Relaxed structures from a DFT study of a neutral Ge atom on Si's site in clean Si(001)-2×1, strained by −1.5% in its plane

They can include metastable forms and reference structures, such as a clean host or a free molecule. Learned potentials proposed many of the starting structures, and made any amorphous part.

A slab (GeH32Si223), relaxed in r2SCAN+rVV10 with the first 64 atoms held:
256
Lattice="15.1441 0 0 0 15.1441 0 0 0 32.5" pbc="T T F"
H 1.122 1.893 6
H 2.664 1.893 6
H 4.908 1.893 6
H 6.45 1.893 6
H 8.694 1.893 6
H 10.236 1.893 6
H 12.48 1.893 6
H 14.022 1.893 6
H 1.122 5.679 6
H 2.664 5.679 6
H 4.908 5.679 6
H 6.45 5.679 6
H 8.694 5.679 6
H 10.236 5.679 6
H 12.48 5.679 6
H 14.022 5.679 6
H 1.122 9.465 6
H 2.664 9.465 6
H 4.908 9.465 6
H 6.45 9.465 6
H 8.694 9.465 6
H 10.236 9.465 6
H 12.48 9.465 6
H 14.022 9.465 6
H 1.122 13.251 6
H 2.664 13.251 6
H 4.908 13.251 6
H 6.45 13.251 6
H 8.694 13.251 6
H 10.236 13.251 6
H 12.48 13.251 6
H 14.022 13.251 6
Si 0 1.893 6.98
Si 3.786 1.893 6.98
Si 7.572 1.893 6.98
Si 11.358 1.893 6.98
Si 0 5.679 6.98
Si 3.786 5.679 6.98
Si 7.572 5.679 6.98
Si 11.358 5.679 6.98
Si 0 9.465 6.98
Si 3.786 9.465 6.98
Si 7.572 9.465 6.98
Si 11.358 9.465 6.98
Si 0 13.251 6.98
Si 3.786 13.251 6.98
Si 7.572 13.251 6.98
Si 11.358 13.251 6.98
Si 0 0 8.354
Si 3.786 0 8.354
Si 7.572 0 8.354
Si 11.358 0 8.354
Si 0 3.786 8.354
Si 3.786 3.786 8.354
Si 7.572 3.786 8.354
Si 11.358 3.786 8.354
Si 0 7.572 8.354
Si 3.786 7.572 8.354
Si 7.572 7.572 8.354
Si 11.358 7.572 8.354
Si 0 11.358 8.354
Si 3.786 11.358 8.354
Si 7.572 11.358 8.354
Si 11.358 11.358 8.354
Si 1.893 0 9.722
Si 5.679 0 9.73
Si 9.465 0 9.722
Si 13.251 0 9.73
Si 1.893 3.786 9.722
Si 5.679 3.786 9.73
Si 9.465 3.786 9.722
Si 13.251 3.786 9.73
Si 1.893 7.572 9.722
Si 5.679 7.572 9.73
Si 9.465 7.572 9.722
Si 13.251 7.572 9.73
Si 1.893 11.358 9.722
Si 5.679 11.358 9.73
Si 9.465 11.358 9.722
Si 13.251 11.358 9.73
Si 1.893 1.893 11.093
Si 5.679 1.893 11.106
Si 9.465 1.893 11.093
Si 13.251 1.893 11.106
Si 1.893 5.679 11.092
Si 5.679 5.679 11.106
Si 9.465 5.679 11.092
Si 13.251 5.679 11.106
Si 1.893 9.465 11.093
Si 5.679 9.465 11.106
Si 9.465 9.465 11.092
Si 13.251 9.465 11.106
Si 1.893 13.251 11.093
Si 5.679 13.251 11.106
Si 9.465 13.251 11.092
Si 13.251 13.251 11.106
Si 0.008 1.893 12.473
Si 3.778 1.894 12.473
Si 7.58 1.893 12.473
Si 11.35 1.894 12.473
Si 0.008 5.679 12.473
Si 3.778 5.679 12.473
Si 7.58 5.679 12.473
Si 11.35 5.679 12.473
Si 0.008 9.465 12.473
Si 3.778 9.465 12.473
Si 7.58 9.465 12.473
Si 11.35 9.465 12.473
Si 0.008 13.251 12.473
Si 3.778 13.251 12.473
Si 7.58 13.251 12.473
Si 11.35 13.251 12.473
Si 0.008 0 13.847
Si 3.769 0 13.847
Si 7.581 0 13.847
Si 11.34 0 13.847
Si 0.018 3.786 13.847
Si 3.778 3.787 13.848
Si 7.59 3.786 13.847
Si 11.349 3.787 13.848
Si 0.009 7.572 13.848
Si 3.769 7.573 13.847
Si 7.581 7.572 13.848
Si 11.34 7.573 13.847
Si 0.017 11.357 13.847
Si 3.777 11.358 13.848
Si 7.59 11.357 13.847
Si 11.349 11.358 13.848
Si 1.888 0 15.246
Si 5.675 0 15.196
Si 9.46 0 15.248
Si 13.245 0 15.195
Si 1.898 3.787 15.248
Si 5.685 3.786 15.195
Si 9.47 3.786 15.249
Si 13.257 3.787 15.195
Si 1.888 7.572 15.248
Si 5.674 7.572 15.195
Si 9.46 7.572 15.249
Si 13.245 7.572 15.195
Si 1.898 11.358 15.248
Si 5.685 11.358 15.195
Si 9.47 11.358 15.248
Si 13.256 11.358 15.195
Si 1.893 1.893 16.631
Si 5.68 1.894 16.559
Si 9.465 1.893 16.633
Si 13.251 1.893 16.558
Si 1.893 5.68 16.633
Si 5.68 5.679 16.559
Si 9.465 5.679 16.634
Si 13.251 5.68 16.559
Si 1.893 9.464 16.633
Si 5.679 9.465 16.56
Si 9.465 9.465 16.634
Si 13.251 9.464 16.559
Si 1.893 13.252 16.631
Si 5.68 13.251 16.559
Si 9.465 13.251 16.633
Si 13.251 13.251 16.558
Si 3.823 1.892 17.968
Si 7.535 1.895 17.971
Si 11.396 1.892 17.97
Si 15.107 1.894 17.969
Si 3.825 5.68 17.97
Si 7.534 5.679 17.971
Si 11.396 5.68 17.972
Si 15.106 5.68 17.97
Si 3.824 9.464 17.971
Si 7.534 9.465 17.972
Si 11.396 9.463 17.972
Si 15.106 9.466 17.97
Si 7.535 13.25 17.971
Si 3.823 13.252 17.968
Si 11.396 13.251 17.97
Si 15.107 13.252 17.968
Si 3.869 0 19.343
Si 7.539 0 19.343
Si 11.442 -0.001 19.344
Si 15.111 0 19.342
Si 3.818 3.785 19.341
Si 7.49 3.788 19.347
Si 11.391 3.786 19.344
Si 15.061 3.786 19.343
Si 3.871 7.572 19.347
Si 7.539 7.572 19.346
Si 11.44 7.572 19.349
Si 15.111 7.573 19.344
Si 3.818 11.359 19.341
Si 7.49 11.357 19.347
Si 11.392 11.357 19.343
Si 15.061 11.359 19.343
Si 1.922 0.001 20.6
Si 1.865 3.788 20.6
Si 9.439 3.786 20.605
Si 1.922 7.573 20.601
Si 9.492 7.57 20.607
Si 1.864 11.36 20.6
Si 9.439 11.355 20.605
Si 9.494 15.143 20.599
Si 5.71 0 20.827
Si 13.283 0 20.828
Si 5.645 3.784 20.827
Si 13.221 3.785 20.827
Si 5.713 7.572 20.834
Si 13.283 7.572 20.831
Si 5.645 11.36 20.827
Si 13.221 11.359 20.828
Si 1.893 1.895 21.951
Si 9.466 1.89 21.952
Si 1.893 5.68 21.952
Si 9.469 5.678 21.961
Si 1.893 9.467 21.952
Si 9.468 9.463 21.96
Si 1.892 13.253 21.953
Si 9.466 13.251 21.951
Si 5.677 1.892 22.242
Si 13.251 1.893 22.242
Si 5.676 5.674 22.244
Si 13.252 5.676 22.242
Si 5.676 9.47 22.243
Si 13.252 9.468 22.242
Si 5.677 13.252 22.242
Si 13.251 13.251 22.243
Si 3.683 1.781 23.506
Si 11.257 1.783 23.505
Si 0.102 2.004 23.505
Si 7.673 2 23.503
Si 7.672 5.532 23.498
Si 0.102 5.563 23.506
Si 3.683 5.791 23.507
Si 11.264 5.796 23.514
Si 3.683 9.355 23.507
Si 11.263 9.352 23.513
Si 0.102 9.577 23.505
Si 7.672 9.612 23.498
Si 0.101 13.136 23.507
Si 7.673 13.145 23.502
Si 3.683 13.365 23.506
Si 11.257 13.365 23.506
Si 8.566 0 24.243
Si 2.792 3.786 24.249
Si 10.37 3.789 24.247
Si 0.99 7.57 24.246
Si 2.795 11.36 24.25
Si 10.366 11.359 24.244
Si 0.99 15.142 24.247
Ge 8.537 7.572 24.331
Si 3.202 0.001 25.004
Si 10.776 0.002 25.004
Si 0.581 3.783 25.006
Si 8.156 3.771 25.003
Si 3.202 7.572 25.003
Si 10.836 7.574 25.033
Si 0.582 11.356 25.005
Si 8.154 11.374 25.003

A slab (GeH32Si223), relaxed in r2SCAN+rVV10 with the first 64 atoms held:
256
Lattice="15.1441 0 0 0 15.1441 0 0 0 32.5" pbc="T T F"
H 1.122 1.893 6
H 2.664 1.893 6
H 4.908 1.893 6
H 6.45 1.893 6
H 8.694 1.893 6
H 10.236 1.893 6
H 12.48 1.893 6
H 14.022 1.893 6
H 1.122 5.679 6
H 2.664 5.679 6
H 4.908 5.679 6
H 6.45 5.679 6
H 8.694 5.679 6
H 10.236 5.679 6
H 12.48 5.679 6
H 14.022 5.679 6
H 1.122 9.465 6
H 2.664 9.465 6
H 4.908 9.465 6
H 6.45 9.465 6
H 8.694 9.465 6
H 10.236 9.465 6
H 12.48 9.465 6
H 14.022 9.465 6
H 1.122 13.251 6
H 2.664 13.251 6
H 4.908 13.251 6
H 6.45 13.251 6
H 8.694 13.251 6
H 10.236 13.251 6
H 12.48 13.251 6
H 14.022 13.251 6
Si 0 1.893 6.98
Si 3.786 1.893 6.98
Si 7.572 1.893 6.98
Si 11.358 1.893 6.98
Si 0 5.679 6.98
Si 3.786 5.679 6.98
Si 7.572 5.679 6.98
Si 11.358 5.679 6.98
Si 0 9.465 6.98
Si 3.786 9.465 6.98
Si 7.572 9.465 6.98
Si 11.358 9.465 6.98
Si 0 13.251 6.98
Si 3.786 13.251 6.98
Si 7.572 13.251 6.98
Si 11.358 13.251 6.98
Si 0 0 8.354
Si 3.786 0 8.354
Si 7.572 0 8.354
Si 11.358 0 8.354
Si 0 3.786 8.354
Si 3.786 3.786 8.354
Si 7.572 3.786 8.354
Si 11.358 3.786 8.354
Si 0 7.572 8.354
Si 3.786 7.572 8.354
Si 7.572 7.572 8.354
Si 11.358 7.572 8.354
Si 0 11.358 8.354
Si 3.786 11.358 8.354
Si 7.572 11.358 8.354
Si 11.358 11.358 8.354
Si 1.893 0 9.722
Si 5.679 0 9.73
Si 9.465 0 9.722
Si 13.251 0 9.73
Si 1.893 3.786 9.723
Si 5.679 3.786 9.73
Si 9.465 3.786 9.722
Si 13.251 3.786 9.73
Si 1.893 7.572 9.722
Si 5.679 7.572 9.73
Si 9.465 7.572 9.722
Si 13.251 7.572 9.73
Si 1.893 11.358 9.723
Si 5.679 11.358 9.73
Si 9.465 11.358 9.722
Si 13.251 11.358 9.73
Si 1.893 1.893 11.093
Si 5.679 1.893 11.106
Si 9.465 1.893 11.092
Si 13.251 1.893 11.106
Si 1.893 5.679 11.093
Si 5.679 5.679 11.106
Si 9.465 5.679 11.093
Si 13.251 5.679 11.106
Si 1.893 9.465 11.092
Si 5.679 9.465 11.106
Si 9.465 9.465 11.092
Si 13.251 9.465 11.106
Si 1.893 13.252 11.093
Si 5.679 13.251 11.106
Si 9.465 13.251 11.092
Si 13.251 13.251 11.106
Si 0.008 1.892 12.473
Si 3.779 1.893 12.473
Si 7.58 1.893 12.473
Si 11.35 1.893 12.473
Si 0.008 5.679 12.473
Si 3.778 5.68 12.473
Si 7.58 5.679 12.473
Si 11.35 5.679 12.473
Si 0.008 9.465 12.473
Si 3.778 9.465 12.473
Si 7.58 9.465 12.473
Si 11.35 9.465 12.473
Si 0.007 13.251 12.473
Si 3.779 13.252 12.473
Si 7.58 13.251 12.473
Si 11.35 13.252 12.473
Si 0.015 0 13.848
Si 3.779 0 13.849
Si 7.59 0 13.847
Si 11.349 0 13.848
Si 0.009 3.785 13.847
Si 3.769 3.786 13.847
Si 7.581 3.786 13.848
Si 11.34 3.786 13.847
Si 0.017 7.572 13.847
Si 3.778 7.572 13.848
Si 7.59 7.572 13.847
Si 11.349 7.572 13.848
Si 0.009 11.358 13.847
Si 3.769 11.359 13.847
Si 7.581 11.358 13.847
Si 11.34 11.359 13.847
Si 1.898 0 15.246
Si 5.686 0 15.197
Si 9.47 0 15.249
Si 13.255 0 15.197
Si 1.888 3.786 15.247
Si 5.674 3.786 15.195
Si 9.46 3.786 15.248
Si 13.245 3.785 15.195
Si 1.898 7.572 15.247
Si 5.685 7.572 15.196
Si 9.47 7.572 15.248
Si 13.256 7.572 15.195
Si 1.888 11.358 15.247
Si 5.674 11.358 15.195
Si 9.46 11.358 15.248
Si 13.245 11.358 15.195
Si 1.893 1.892 16.631
Si 5.681 1.894 16.561
Si 9.465 1.893 16.634
Si 13.249 1.894 16.561
Si 1.894 5.679 16.631
Si 5.68 5.678 16.559
Si 9.465 5.679 16.633
Si 13.251 5.678 16.558
Si 1.894 9.465 16.632
Si 5.68 9.466 16.559
Si 9.465 9.465 16.633
Si 13.251 9.466 16.558
Si 1.893 13.252 16.631
Si 5.681 13.25 16.56
Si 9.465 13.251 16.633
Si 13.249 13.25 16.56
Si 3.823 1.893 17.968
Si 7.536 1.895 17.973
Si 11.393 1.895 17.974
Si 15.106 1.892 17.969
Si 3.824 5.678 17.969
Si 7.535 5.679 17.971
Si 11.397 5.677 17.97
Si 15.107 5.679 17.968
Si 3.824 9.466 17.969
Si 7.535 9.466 17.971
Si 11.396 9.466 17.97
Si 15.107 9.466 17.968
Si 7.536 13.25 17.973
Si 11.394 13.248 17.973
Si 3.823 13.252 17.968
Si 15.106 13.253 17.968
Si 3.818 0 19.342
Si 7.487 0 19.345
Si 11.39 -0.001 19.345
Si 15.06 0 19.344
Si 3.869 3.785 19.342
Si 7.542 3.789 19.349
Si 11.438 3.788 19.35
Si 15.112 3.786 19.341
Si 3.821 7.572 19.342
Si 7.489 7.572 19.345
Si 11.394 7.571 19.341
Si 15.063 7.572 19.341
Si 3.869 11.36 19.342
Si 7.542 11.356 19.349
Si 11.438 11.356 19.35
Si 15.112 11.36 19.341
Si 1.863 0.001 20.601
Si 1.922 3.787 20.6
Si 9.494 3.794 20.616
Si 1.866 7.573 20.599
Si 9.439 7.571 20.597
Si 9.494 11.349 20.617
Si 1.922 11.36 20.599
Si 9.434 15.142 20.601
Si 5.645 0 20.829
Si 13.219 -0.001 20.829
Si 5.708 3.785 20.827
Si 13.285 3.784 20.827
Si 5.647 7.572 20.829
Si 13.223 7.572 20.824
Si 5.708 11.36 20.827
Si 13.285 11.36 20.827
Si 1.895 9.467 21.949
Si 1.891 1.894 21.951
Si 9.461 1.89 21.955
Si 1.894 5.68 21.951
Si 9.461 5.693 21.967
Si 9.461 9.449 21.965
Si 1.892 13.252 21.952
Si 9.461 13.251 21.957
Si 5.678 1.893 22.243
Si 13.251 1.892 22.243
Si 5.679 5.676 22.24
Si 13.257 5.679 22.236
Si 5.679 9.469 22.239
Si 13.257 9.465 22.236
Si 5.678 13.252 22.243
Si 13.251 13.251 22.244
Si 0.101 1.78 23.507
Si 7.67 1.777 23.509
Si 3.682 2.005 23.505
Si 11.256 2.003 23.505
Si 3.686 5.565 23.505
Si 11.269 5.576 23.506
Si 0.104 5.791 23.504
Si 7.664 5.791 23.514
Si 0.104 9.352 23.503
Si 7.665 9.356 23.511
Si 3.685 9.578 23.503
Si 11.268 9.567 23.504
Si 3.684 13.138 23.507
Si 11.256 13.14 23.507
Si 0.101 13.363 23.507
Si 7.669 13.37 23.513
Si 2.794 -0.001 24.248
Si 0.99 3.785 24.249
Si 8.558 3.787 24.234
Si 2.797 7.571 24.245
Si 0.992 11.357 24.247
Si 8.557 11.361 24.235
Si 10.364 0 24.252
Si 10.392 7.572 24.272
Si 0.582 0 25.004
Si 8.152 0.003 25.011
Si 3.203 3.786 25.004
Si 10.769 3.79 24.992
Si 0.585 7.572 25.001
Si 3.204 11.356 25.004
Si 10.768 11.353 24.992
Ge 8.114 7.575 25.141

A slab (GeH32Si223), relaxed in r2SCAN+rVV10 with the first 64 atoms held:
256
Lattice="15.1441 0 0 0 15.1441 0 0 0 32.5" pbc="T T F"
H 1.122 1.893 6
H 2.664 1.893 6
H 4.908 1.893 6
H 6.45 1.893 6
H 8.694 1.893 6
H 10.236 1.893 6
H 12.48 1.893 6
H 14.022 1.893 6
H 1.122 5.679 6
H 2.664 5.679 6
H 4.908 5.679 6
H 6.45 5.679 6
H 8.694 5.679 6
H 10.236 5.679 6
H 12.48 5.679 6
H 14.022 5.679 6
H 1.122 9.465 6
H 2.664 9.465 6
H 4.908 9.465 6
H 6.45 9.465 6
H 8.694 9.465 6
H 10.236 9.465 6
H 12.48 9.465 6
H 14.022 9.465 6
H 1.122 13.251 6
H 2.664 13.251 6
H 4.908 13.251 6
H 6.45 13.251 6
H 8.694 13.251 6
H 10.236 13.251 6
H 12.48 13.251 6
H 14.022 13.251 6
Si 0 1.893 6.98
Si 3.786 1.893 6.98
Si 7.572 1.893 6.98
Si 11.358 1.893 6.98
Si 0 5.679 6.98
Si 3.786 5.679 6.98
Si 7.572 5.679 6.98
Si 11.358 5.679 6.98
Si 0 9.465 6.98
Si 3.786 9.465 6.98
Si 7.572 9.465 6.98
Si 11.358 9.465 6.98
Si 0 13.251 6.98
Si 3.786 13.251 6.98
Si 7.572 13.251 6.98
Si 11.358 13.251 6.98
Si 0 0 8.354
Si 3.786 0 8.354
Si 7.572 0 8.354
Si 11.358 0 8.354
Si 0 3.786 8.354
Si 3.786 3.786 8.354
Si 7.572 3.786 8.354
Si 11.358 3.786 8.354
Si 0 7.572 8.354
Si 3.786 7.572 8.354
Si 7.572 7.572 8.354
Si 11.358 7.572 8.354
Si 0 11.358 8.354
Si 3.786 11.358 8.354
Si 7.572 11.358 8.354
Si 11.358 11.358 8.354
Si 1.893 0 9.722
Si 5.679 0 9.73
Si 9.465 0 9.722
Si 13.251 0 9.73
Si 1.893 3.786 9.722
Si 5.679 3.786 9.73
Si 9.465 3.786 9.722
Si 13.251 3.786 9.73
Si 1.893 7.572 9.722
Si 5.679 7.572 9.73
Si 9.465 7.572 9.722
Si 13.251 7.572 9.73
Si 1.893 11.358 9.722
Si 5.679 11.358 9.73
Si 9.465 11.358 9.722
Si 13.251 11.358 9.73
Si 1.893 1.893 11.093
Si 5.679 1.893 11.106
Si 9.465 1.893 11.093
Si 13.251 1.893 11.106
Si 1.893 5.679 11.092
Si 5.679 5.679 11.106
Si 9.465 5.679 11.092
Si 13.251 5.679 11.106
Si 1.893 9.465 11.093
Si 5.679 9.465 11.106
Si 9.465 9.465 11.093
Si 13.251 9.465 11.106
Si 1.893 13.251 11.092
Si 5.679 13.251 11.106
Si 9.465 13.251 11.092
Si 13.251 13.251 11.106
Si 0.008 1.893 12.473
Si 3.778 1.893 12.473
Si 7.58 1.893 12.473
Si 11.35 1.893 12.473
Si 0.008 5.679 12.473
Si 3.778 5.679 12.473
Si 7.58 5.679 12.473
Si 11.35 5.679 12.473
Si 0.008 9.465 12.473
Si 3.778 9.465 12.473
Si 7.58 9.465 12.473
Si 11.35 9.466 12.473
Si 0.008 13.251 12.472
Si 3.778 13.251 12.473
Si 7.58 13.251 12.473
Si 11.349 13.251 12.473
Si 0.009 -0.001 13.847
Si 3.769 0 13.847
Si 7.581 0 13.848
Si 11.34 0 13.847
Si 0.018 3.786 13.847
Si 3.778 3.786 13.848
Si 7.59 3.786 13.847
Si 11.349 3.786 13.848
Si 0.009 7.571 13.847
Si 3.769 7.572 13.847
Si 7.581 7.572 13.848
Si 11.34 7.572 13.847
Si 0.017 11.358 13.846
Si 3.778 11.358 13.848
Si 7.59 11.358 13.847
Si 11.349 11.359 13.848
Si 1.888 -0.001 15.247
Si 5.674 0 15.196
Si 9.46 0 15.249
Si 13.246 0 15.194
Si 1.898 3.786 15.248
Si 5.685 3.786 15.195
Si 9.47 3.786 15.249
Si 13.257 3.786 15.195
Si 1.888 7.572 15.248
Si 5.674 7.572 15.195
Si 9.46 7.572 15.249
Si 13.245 7.572 15.195
Si 1.898 11.359 15.247
Si 5.685 11.358 15.196
Si 9.47 11.358 15.249
Si 13.256 11.358 15.194
Si 1.892 1.892 16.631
Si 5.68 1.893 16.56
Si 9.465 1.893 16.634
Si 13.251 1.892 16.558
Si 1.893 5.679 16.633
Si 5.679 5.679 16.559
Si 9.465 5.679 16.634
Si 13.25 5.679 16.559
Si 1.892 9.466 16.631
Si 5.679 9.465 16.559
Si 9.464 9.465 16.633
Si 13.251 9.465 16.557
Si 1.895 13.251 16.633
Si 5.681 13.251 16.56
Si 9.465 13.251 16.634
Si 13.252 13.251 16.558
Si 3.823 1.891 17.968
Si 7.535 1.896 17.973
Si 11.397 1.892 17.97
Si 15.106 1.893 17.969
Si 3.824 5.68 17.97
Si 7.534 5.679 17.972
Si 11.395 5.679 17.972
Si 15.106 5.679 17.969
Si 3.822 9.467 17.967
Si 7.534 9.465 17.972
Si 11.396 9.464 17.969
Si 15.105 9.466 17.968
Si 3.826 13.252 17.971
Si 7.535 13.252 17.972
Si 11.397 13.251 17.969
Si 15.108 13.25 17.968
Si 3.873 0.001 19.347
Si 7.541 0.002 19.346
Si 11.443 0 19.344
Si 15.114 -0.001 19.342
Si 3.817 3.784 19.341
Si 7.489 3.788 19.35
Si 11.39 3.784 19.344
Si 15.059 3.785 19.343
Si 3.865 7.575 19.342
Si 7.538 7.571 19.346
Si 11.44 7.572 19.346
Si 15.108 7.573 19.342
Si 3.82 11.358 19.344
Si 7.489 11.358 19.346
Si 11.393 11.358 19.341
Si 15.062 11.358 19.343
Si 1.924 0.001 20.601
Si 9.497 0.001 20.604
Si 1.863 3.786 20.599
Si 9.438 3.785 20.607
Si 1.918 7.574 20.599
Si 9.493 7.571 20.605
Si 1.865 11.359 20.601
Si 9.439 11.356 20.6
Si 5.714 0.004 20.833
Si 5.643 3.782 20.828
Si 13.219 3.785 20.829
Si 5.705 7.579 20.826
Si 13.281 7.571 20.83
Si 5.648 11.358 20.832
Si 13.221 11.357 20.827
Si 13.287 15.142 20.826
Si 1.88 5.68 21.949
Si 1.896 1.894 21.952
Si 9.47 1.893 21.96
Si 9.475 5.679 21.954
Si 1.893 9.466 21.952
Si 9.467 9.465 21.955
Si 9.468 13.249 21.95
Si 1.895 13.252 21.954
Si 13.256 1.889 22.239
Si 5.639 5.683 22.226
Si 13.246 5.677 22.245
Si 5.681 9.466 22.249
Si 13.252 9.466 22.241
Si 13.254 13.249 22.242
Si 5.681 13.253 22.245
Si 5.684 1.896 22.252
Si 3.686 1.783 23.509
Si 11.269 1.773 23.508
Si 0.104 2.002 23.504
Si 7.681 2.001 23.518
Si 0.094 5.563 23.507
Ge 7.639 5.576 23.543
Si 3.664 5.795 23.505
Si 11.255 5.788 23.511
Si 3.683 9.353 23.508
Si 11.261 9.352 23.508
Si 0.101 9.576 23.505
Si 7.678 9.593 23.51
Si 0.103 13.135 23.507
Si 7.678 13.14 23.504
Si 3.686 13.365 23.509
Si 11.26 13.36 23.504
Si 2.786 3.785 24.248
Si 0.986 7.569 24.247
Si 2.795 11.359 24.249
Si 10.368 11.357 24.248
Si 0.992 15.14 24.248
Si 8.573 15.14 24.244
Si 10.381 3.773 24.257
Si 8.58 7.605 24.274
Si 3.204 0.001 25.005
Si 8.177 3.749 25.05
Si 0.575 3.783 25.006
Si 3.196 7.574 25.007
Si 10.797 7.575 25.014
Si 0.582 11.355 25.005
Si 8.157 11.369 25.01
Si 10.783 15.137 25.005
